Relaxed surfaces of Ta2Mg2Ni2O9 (P-3c1)

Miller indices refer to the conventional cell with roughly a = 5.2 Å, c = 14.0 Å. A slab's termination, or an adsorbate's site, needn't be the most stable one. Unless it was free, the lattice is the bulk crystal's, which may come from another functional.

A (0001) slab (8 Mg, 8 Ni, 36 O and 8 Ta atoms), relaxed in r2SCAN+U:
60
Lattice="5.1192 0 0 0 8.8667 0 0 0 28.5958" pbc="T T F"
Mg 0 2.957 8.115
Mg 2.559 7.391 8.115
O 1.662 0.132 8.412
O 4.175 1.377 8.414
O 1.841 2.93 8.412
O 4.222 4.565 8.412
O 1.615 5.81 8.414
O 4.401 7.363 8.412
Ta 0 0.001 9.275
Ta 2.56 4.435 9.275
Ni 2.56 1.48 9.743
Ni 0.001 5.913 9.743
O 0.746 1.308 10.761
O 3.319 3.135 10.76
O 1.054 4.426 10.76
O 3.305 5.741 10.761
O 0.76 7.569 10.76
O 3.613 8.859 10.76
Ni 0.001 2.955 11.695
Ni 2.56 7.388 11.695
Ta 0 0 12.26
Ta 2.56 4.434 12.26
O 4.369 1.526 13.113
O 1.613 3.021 13.113
O 4.256 4.32 13.113
O 1.81 5.96 13.113
O 4.173 7.454 13.113
O 1.697 8.753 13.113
Mg 2.56 1.478 14.074
Mg 0 5.911 14.074
Mg 0 2.956 14.522
Mg 2.559 7.389 14.522
O 3.423 0.113 15.482
O 0.946 1.413 15.483
O 3.31 2.907 15.482
O 0.863 4.547 15.482
O 3.506 5.846 15.483
O 0.75 7.341 15.482
Ta 0 0 16.336
Ta 2.559 4.433 16.336
Ni 2.559 1.478 16.901
Ni 5.118 5.912 16.901
O 1.506 0.007 17.836
O 4.36 1.298 17.836
O 1.814 3.126 17.835
O 4.066 4.441 17.836
O 1.8 5.732 17.836
O 4.373 7.559 17.835
Ni 5.118 2.953 18.853
Ni 2.559 7.387 18.853
Ta 2.56 4.432 19.321
Ta 0 8.865 19.321
O 0.719 1.503 20.183
O 3.504 3.057 20.182
O 0.898 4.301 20.184
O 3.278 5.937 20.183
O 0.944 7.49 20.182
O 3.457 8.735 20.184
Mg 2.56 1.476 20.48
Mg 0 5.909 20.48

A (10-10) slab (16 Mg, 16 Ni, 72 O and 16 Ta atoms), relaxed in r2SCAN+U:
120
Lattice="5.1192 0 0 0 14.1252 0 0 0 31.2609" pbc="T T F"
O 4.171 5.891 7.444
O 0.948 12.953 7.444
O 3.887 1.369 7.551
O 1.232 8.432 7.551
O 0.689 3.531 7.717
Mg 2.552 6.919 7.694
O 4.43 10.593 7.717
Mg 2.567 13.981 7.694
Ni 2.406 2.707 7.764
Ni 2.713 9.77 7.764
O 1.588 1.188 8.841
Ta 5.025 5.066 8.837
O 3.531 8.251 8.841
Ta 0.094 12.129 8.837
Ta 4.995 2.06 8.974
O 3.546 3.567 9.035
Ta 0.124 9.123 8.974
O 1.573 10.63 9.035
O 1.617 5.905 9.066
O 3.503 12.968 9.066
O 0.664 3.507 10.262
O 4.455 10.569 10.262
O 4.134 5.874 10.361
O 0.985 12.937 10.361
Mg 2.523 0.2 10.501
O 4.303 1.18 10.504
Ni 2.473 4.464 10.484
Mg 2.596 7.263 10.501
O 0.816 8.243 10.504
Ni 2.647 11.526 10.484
Ni 5.089 2.634 11.934
O 1.794 5.872 11.889
Mg 5.118 6.819 11.904
Ni 0.03 9.697 11.934
O 3.325 12.935 11.889
Mg 0.001 13.882 11.904
O 1.579 1.182 11.996
O 3.54 8.244 11.996
O 3.267 3.53 12.125
O 1.852 10.593 12.125
O 4.238 1.181 13.296
O 0.881 8.244 13.296
Ta 2.539 2.024 13.409
O 1.052 3.531 13.42
Ta 2.555 5.03 13.426
Ta 2.58 9.087 13.409
O 4.067 10.594 13.42
Ta 2.564 12.093 13.426
O 4.256 5.874 13.519
O 0.863 12.937 13.519
O 3.293 3.53 14.7
O 1.826 10.592 14.7
O 1.606 5.874 14.84
O 3.513 12.937 14.84
Mg 5.114 0.214 14.881
O 1.794 1.189 14.947
Ni 5.11 4.436 14.895
Mg 0.005 7.276 14.881
O 3.325 8.251 14.947
Ni 0.009 11.498 14.895
O 4.354 5.874 16.313
O 0.765 12.937 16.313
O 4.166 1.188 16.421
Ni 2.55 2.627 16.366
Mg 2.555 6.849 16.38
O 0.954 8.251 16.421
Ni 2.569 9.69 16.366
Mg 2.564 13.912 16.38
O 0.733 3.533 16.56
O 4.386 10.595 16.56
O 1.696 1.188 17.742
O 3.423 8.251 17.742
Ta 5.115 2.032 17.835
O 3.612 3.531 17.841
Ta 0.004 9.095 17.835
O 1.508 10.594 17.841
Ta 5.099 5.038 17.852
Ta 0.021 12.101 17.852
O 1.679 5.881 17.965
O 3.441 12.944 17.965
O 0.707 3.532 19.136
O 4.412 10.595 19.136
Ni 2.53 4.428 19.327
O 4.139 5.881 19.265
Ni 2.589 11.491 19.327
O 0.98 12.943 19.265
Mg 2.559 0.243 19.357
O 4.354 1.19 19.372
Mg 2.56 7.306 19.357
O 0.765 8.253 19.372
Ni 5.032 2.599 20.777
O 1.744 5.882 20.757
Mg 5.083 6.862 20.76
Ni 0.087 9.662 20.777
O 3.375 12.945 20.757
Mg 0.036 13.925 20.76
O 1.575 1.188 20.9
O 3.544 8.251 20.9
O 3.224 3.556 20.999
O 1.895 10.618 20.999
O 4.176 1.158 22.195
O 0.987 3.495 22.226
O 0.943 8.22 22.195
O 4.133 10.558 22.226
Ta 2.436 5.002 22.287
Ta 2.683 12.065 22.287
Ta 2.465 1.996 22.424
O 4.148 5.875 22.42
Ta 2.654 9.059 22.424
O 0.971 12.937 22.42
O 3.248 3.532 23.544
Ni 4.966 4.355 23.497
O 1.871 10.594 23.544
Ni 0.154 11.418 23.496
Mg 5.111 0.144 23.567
Mg 0.008 7.206 23.567
O 1.328 5.693 23.71
O 3.791 12.756 23.71
O 1.611 1.172 23.817
O 3.508 8.235 23.817

A (10-12) slab (16 Mg, 16 Ni, 72 O and 16 Ta atoms), relaxed in r2SCAN+U:
120
Lattice="5.1192 0 0 0 16.6775 0 0 0 31.0608" pbc="T T F"
O 0.992 7.8 7.551
O 1.567 16.138 7.551
Ni 0.007 0.304 8.295
Ni 2.552 8.643 8.295
O 3.441 6.838 8.539
O 4.238 15.177 8.539
O 3.444 1.198 8.828
O 4.234 9.536 8.828
Ta 5.066 7.671 9.041
Ta 2.613 16.01 9.041
Mg 2.487 5.486 9.559
Mg 0.072 13.825 9.559
O 1.882 3.545 9.806
O 0.678 11.883 9.806
O 1.093 0.639 9.898
O 1.467 8.978 9.898
O 0.697 6.106 9.957
O 1.862 14.445 9.957
Ta 2.601 1.94 10.545
Ta 5.078 10.279 10.545
Mg 0.143 4.248 10.611
Mg 2.416 12.587 10.611
O 4.367 8.28 11.015
O 3.312 16.618 11.015
O 4.294 2.593 11.178
O 3.545 5.354 11.235
O 3.385 10.932 11.178
O 4.134 13.693 11.235
Ni 0.015 0.637 11.615
Ni 2.545 8.975 11.615
Ni 0.011 6.692 11.937
Ni 2.549 15.031 11.937
O 1.661 1.904 12.252
O 0.899 10.242 12.252
O 0.889 4.705 12.402
O 1.671 13.043 12.402
O 1.844 7.3 12.568
O 0.715 15.639 12.568
Ta 2.609 5.342 12.907
Ta 5.07 13.681 12.907
Mg 0.036 2.991 13.151
Mg 2.524 11.329 13.151
O 4.385 1.096 13.595
O 3.294 9.435 13.595
O 3.356 3.804 13.722
O 4.068 6.63 13.671
O 4.323 12.143 13.722
O 3.611 14.969 13.671
Mg 2.566 1.857 14.11
Mg 5.113 10.196 14.11
Ta 2.563 7.907 14.455
Ta 5.116 16.246 14.455
O 1.846 5.937 14.767
O 0.713 14.276 14.767
O 1.7 0.21 14.985
O 0.971 3.003 14.964
O 0.86 8.549 14.985
O 1.589 11.341 14.964
Ni 0.02 6.615 15.387
Ni 2.539 14.954 15.387
Ni 2.58 4.259 15.674
Ni 5.099 12.597 15.674
O 3.419 2.325 16.076
O 3.531 7.871 16.097
O 4.26 10.664 16.076
O 4.148 16.21 16.097
O 4.406 4.937 16.294
O 3.273 13.276 16.294
Ta 0.003 2.967 16.606
Ta 2.557 11.305 16.606
Mg 2.553 0.678 16.951
Mg 0.006 9.017 16.951
O 0.796 7.07 17.339
O 1.763 15.408 17.339
O 1.509 4.244 17.39
O 1.051 12.583 17.39
O 0.734 1.439 17.466
O 1.826 9.778 17.466
Mg 2.595 7.884 17.91
Mg 5.084 16.222 17.91
Ta 0.05 5.532 18.154
Ta 2.51 13.871 18.154
O 4.404 3.574 18.492
O 3.275 11.913 18.492
O 3.448 6.17 18.659
O 4.23 14.508 18.659
O 3.459 0.632 18.809
O 4.22 8.97 18.809
Ni 2.571 4.182 19.123
Ni 5.108 12.521 19.123
Ni 5.105 1.899 19.446
Ni 2.574 10.237 19.446
O 0.986 5.52 19.826
O 1.574 13.859 19.826
O 1.735 8.281 19.883
O 0.825 16.62 19.883
O 1.807 2.595 20.046
O 0.753 10.933 20.046
Mg 2.703 6.626 20.45
Mg 4.976 14.965 20.45
Ta 2.519 0.595 20.516
Ta 0.041 8.934 20.516
O 3.257 4.768 21.104
O 4.422 13.107 21.104
O 4.027 1.896 21.163
O 3.652 10.235 21.163
O 4.441 7.329 21.254
O 3.237 15.668 21.254
Mg 5.047 5.388 21.502
Mg 2.632 13.727 21.502
Ta 2.506 3.203 22.019
Ta 0.053 11.541 22.019
O 1.675 1.338 22.233
O 0.885 9.677 22.233
O 0.882 4.036 22.522
O 1.678 12.374 22.522
Ni 5.112 2.231 22.766
Ni 2.567 10.57 22.766
O 3.552 3.074 23.51
O 4.127 11.413 23.51

A (10-11) slab (24 Mg, 24 Ni, 108 O and 24 Ta atoms), relaxed in r2SCAN+U:
180
Lattice="10.2384 0 0 2.5596 14.8046 0 0 0 29.5863" pbc="T T F"
O 3.572 13.731 7.576
O 8.691 13.731 7.576
Ni 5.127 14.747 8.085
Ni 10.246 14.747 8.085
O 4.255 0.937 8.37
O 9.374 0.937 8.37
O 0.885 3.304 8.743
O 6.004 3.304 8.743
O 6.015 13.05 8.758
O 11.134 13.051 8.758
Ta 2.508 14.007 9.037
Ta 7.627 14.007 9.037
Mg 2.518 4.218 9.242
Mg 7.637 4.218 9.242
O 1.498 0.613 9.582
O 6.617 0.613 9.582
O 3.859 5.745 9.553
O 8.978 5.745 9.553
Ta 5.162 2.093 9.832
Ta 10.281 2.093 9.832
Ni 2.399 6.982 10.146
Ni 7.518 6.982 10.146
Mg 5.028 12.076 10.1
Mg 10.147 12.076 10.1
O 3.466 2.902 10.31
O 8.586 2.902 10.31
O 5.809 7.808 10.342
O 10.929 7.808 10.342
O 3.244 12.752 10.357
O 8.363 12.752 10.357
O 1.561 5.232 10.72
O 6.68 5.232 10.72
O 4.376 0.273 10.81
O 9.495 0.273 10.81
O 4.379 10.271 10.793
O 9.498 10.271 10.793
Ta 4.968 6.027 11.088
Ta 10.087 6.027 11.088
Ni 2.589 1.119 11.208
Ni 7.709 1.119 11.208
Mg 2.674 11.162 11.443
Mg 7.793 11.162 11.443
O 0.948 2.495 11.522
O 6.068 2.495 11.522
O 3.563 7.508 11.582
O 8.682 7.508 11.582
O 6.078 12.337 11.769
O 11.197 12.337 11.769
Ta 5.113 8.936 11.908
Ta 10.232 8.936 11.908
Mg 2.512 3.784 12.025
Mg 7.631 3.784 12.025
Ni 2.575 13.826 12.113
Ni 7.694 13.826 12.113
O 4.289 4.772 12.331
O 9.408 4.772 12.331
O 1.691 9.672 12.335
O 6.81 9.672 12.335
O 4.412 14.563 12.574
O 9.531 14.563 12.574
O 5.793 7.066 12.769
O 10.912 7.066 12.769
O 3.309 2.082 13.012
O 8.428 2.082 13.013
O 3.433 12.021 13.076
O 8.552 12.021 13.076
Mg 5.122 2.954 13.273
Mg 10.241 2.954 13.273
Ni 2.505 7.909 13.251
Ni 7.625 7.909 13.251
Ta 5.155 12.783 13.384
Ta 10.274 12.783 13.384
O 4.159 9.301 13.556
O 9.278 9.301 13.556
O 1.578 4.303 13.75
O 6.697 4.303 13.75
O 6.631 14.191 13.811
O 11.75 14.191 13.811
Ni 5.092 5.71 14.096
Ni 10.211 5.71 14.096
Ta 2.571 0.839 14.237
Ta 7.691 0.839 14.237
Mg 2.583 10.601 14.263
Mg 7.702 10.601 14.263
O 3.263 6.508 14.535
O 8.382 6.508 14.535
O 0.866 1.588 14.577
O 5.985 1.588 14.577
O 5.899 11.481 14.568
O 11.018 11.481 14.568
O 4.253 3.924 15.009
O 9.372 3.924 15.009
O 1.78 8.835 15.019
O 6.899 8.835 15.019
O 4.416 13.808 15.051
O 9.535 13.808 15.051
Ta 2.548 4.673 15.349
Ta 7.667 4.673 15.349
Mg 5.096 9.715 15.323
Mg 10.215 9.715 15.323
Ni 2.587 14.606 15.49
Ni 7.706 14.606 15.49
O 3.541 1.208 15.836
O 8.66 1.208 15.836
O 6.167 6.125 15.775
O 11.287 6.125 15.775
O 3.52 11.015 16.03
O 8.639 11.015 16.031
Ta 2.524 7.533 16.202
Ta 7.643 7.533 16.202
Mg 5.116 2.557 16.314
Mg 10.236 2.557 16.314
Ni 5.173 12.407 16.336
Ni 10.293 12.407 16.336
O 4.246 8.295 16.51
O 9.365 8.295 16.51
O 1.81 3.43 16.574
O 6.929 3.429 16.574
O 7.005 13.25 16.817
O 12.124 13.25 16.817
O 3.267 5.752 17.012
O 8.386 5.752 17.012
O 0.83 0.739 17.256
O 5.949 0.739 17.256
O 5.988 10.643 17.252
O 11.107 10.643 17.252
Ni 5.104 6.49 17.473
Ni 10.223 6.49 17.473
Mg 2.607 1.727 17.561
Mg 7.726 1.727 17.561
Ta 2.566 11.38 17.678
Ta 7.685 11.38 17.678
O 1.601 7.978 17.817
O 6.72 7.978 17.817
O 4.116 12.808 18.005
O 9.235 12.808 18.005
O 4.171 3.016 18.064
O 9.29 3.016 18.064
Mg 5.005 9.153 18.143
Mg 10.124 9.153 18.143
Ni 2.53 4.392 18.379
Ni 7.649 4.392 18.379
Ta 2.711 14.289 18.498
Ta 7.831 14.289 18.498
O 5.863 5.238 18.776
O 10.982 5.238 18.776
O 3.3 10.045 18.793
O 8.419 10.045 18.793
O 3.559 0.279 18.866
O 8.678 0.279 18.866
O 4.435 7.564 19.23
O 9.554 7.564 19.23
O 6.988 12.508 19.244
O 12.108 12.508 19.244
O 1.653 2.609 19.276
O 6.772 2.609 19.276
Ni 5.279 13.334 19.44
Ni 10.399 13.334 19.44
Mg 2.651 8.239 19.486
Mg 7.77 8.239 19.486
Ta 5.077 3.418 19.755
Ta 10.196 3.418 19.755
O 3.622 4.898 20.004
O 8.741 4.898 20.004
O 3.82 14.571 20.033
O 8.939 14.571 20.033
Mg 2.602 1.294 20.345
Mg 7.721 1.294 20.345
Ta 5.171 6.309 20.549
Ta 10.29 6.309 20.549
O 4.234 2.207 20.844
O 9.353 2.207 20.844
O 1.664 7.265 20.829
O 6.783 7.265 20.828
O 0.864 4.574 21.216
O 5.983 4.574 21.216
Ni 2.552 5.569 21.501
Ni 7.671 5.569 21.501
O 4.107 6.584 22.011
O 9.226 6.584 22.011
